Relaxed structures: In0.4375Ga0.5625Sb/In0.3125Al0.6875As0.3125Sb0.6875 on In0.375Al0.625Sb(001)

Each layer is strained to the substrate's lattice, and an alloy is one quasirandom cell.

Bulk In0.3125Al0.6875As0.3125Sb0.6875, strained in its (001) plane (11 Al, 5 As, 5 In and 11 Sb atoms), relaxed in r2SCAN+rVV10:
32
Lattice="8.9095 0 0 0 8.9095 0 0 0 11.8653" pbc="T T T"
Al 0.024 4.482 0.567
Al 4.44 4.585 0.644
In 8.852 8.855 0.638
Al 4.545 8.755 0.696
Sb 6.702 4.55 2.031
Sb 2.215 4.488 2.118
As 6.604 8.793 2.112
Sb 2.314 8.886 2.236
In 6.659 2.158 3.546
Al 6.674 6.752 3.554
Al 2.243 2.288 3.666
Al 2.224 6.635 3.689
Sb 4.484 6.596 5.124
Sb 8.87 6.6 5.088
Sb 0.039 2.321 5.191
Sb 4.411 2.328 5.227
In 0.027 8.869 6.699
In 4.422 8.885 6.748
Al 4.564 4.498 6.791
Al 8.802 4.513 6.761
Sb 2.222 4.481 8.223
As 6.69 4.579 8.157
Sb 6.702 8.811 8.34
Sb 2.198 8.891 8.435
In 6.753 2.371 9.675
Al 6.686 6.543 9.74
Al 2.128 2.276 9.787
Al 2.232 6.634 9.838
As 8.897 6.557 11.037
As 4.477 6.656 11.103
Sb 4.397 2.227 11.226
As 0.056 2.329 11.16

A superlattice of the two layers (17 Al, 6 As, 14 Ga, 17 In and 42 Sb atoms), relaxed in r2SCAN:
96
Lattice="8.9095 0 0 0 8.9095 0 0 0 36.6515" pbc="T T T"
Ga 4.483 4.487 0.792
In 8.871 4.474 0.788
Ga 4.463 8.878 0.867
In 8.904 8.894 0.869
Sb 2.322 4.548 2.324
Sb 6.576 4.448 2.415
Sb 2.318 8.814 2.423
Sb 6.593 0.011 2.467
Ga 6.617 2.251 3.94
Ga 2.276 6.647 3.935
Ga 6.636 6.662 3.915
In 2.268 2.259 3.954
Sb 8.904 6.595 5.347
Sb 8.794 2.319 5.454
Sb 4.463 6.672 5.47
Sb 4.552 2.231 5.586
Ga 4.485 4.488 7.002
Ga 8.866 4.492 6.981
Ga 4.49 8.872 6.996
In 8.87 8.877 6.997
Sb 2.23 4.459 8.418
Sb 2.33 0.001 8.505
Sb 6.665 4.552 8.533
Sb 6.574 8.807 8.621
In 2.296 2.256 10.155
In 6.627 2.251 10.162
In 2.279 6.658 10.155
Ga 6.617 6.652 10.155
Sb 8.802 6.67 11.635
Sb 0.009 2.236 11.747
Sb 4.552 6.656 11.831
Sb 4.461 2.244 11.944
In 8.867 8.87 13.348
Ga 4.486 4.486 13.396
In 8.881 4.492 13.386
Ga 4.498 8.872 13.358
Sb 2.329 4.553 14.927
Sb 2.319 8.803 14.866
Sb 6.582 4.454 15.013
Sb 6.592 8.904 14.997
In 2.281 2.196 16.473
Ga 6.615 2.221 16.488
Ga 2.289 6.707 16.47
Ga 6.631 6.682 16.489
Sb 0.012 6.636 17.885
Sb 8.809 2.264 17.978
Sb 4.453 6.717 18.046
Sb 4.549 2.175 18.141
Al 8.906 4.478 19.448
Al 4.461 4.47 19.495
In 8.839 8.873 19.604
Al 4.557 8.873 19.67
Sb 6.691 4.563 20.939
Sb 2.221 4.444 20.971
As 6.604 8.808 21.086
Sb 2.31 0.018 21.175
In 6.669 2.181 22.486
Al 2.242 6.618 22.545
Al 6.654 6.752 22.483
Al 2.235 2.305 22.607
Sb 4.466 6.589 24.036
Sb 8.887 6.589 23.962
Sb 0.042 2.331 24.125
Sb 4.41 2.341 24.151
In 0.038 8.854 25.591
Al 4.562 4.504 25.709
Al 8.809 4.526 25.665
In 4.417 8.885 25.658
As 6.699 4.587 27.05
Sb 2.218 4.487 27.126
Sb 6.712 8.807 27.236
Sb 2.193 8.891 27.348
In 6.764 2.38 28.567
Al 6.697 6.536 28.636
Al 2.122 2.287 28.686
Al 2.229 6.628 28.741
As 8.897 6.542 29.949
As 4.484 6.639 29.975
Sb 4.399 2.242 30.101
As 0.06 2.346 30.07
Al 0.031 4.485 31.373
Al 4.444 4.59 31.408
Al 4.557 8.749 31.388
In 8.851 8.857 31.382
Sb 6.687 4.547 32.824
As 6.584 8.796 32.818
Sb 2.244 4.498 32.926
Sb 2.345 8.868 32.912
In 6.614 2.125 34.299
Al 6.646 6.789 34.289
Al 2.291 2.222 34.373
Al 2.252 6.692 34.456
Sb 0.067 2.193 35.819
Sb 8.855 6.724 35.778
Sb 4.501 6.709 35.936
Sb 4.39 2.203 36.032
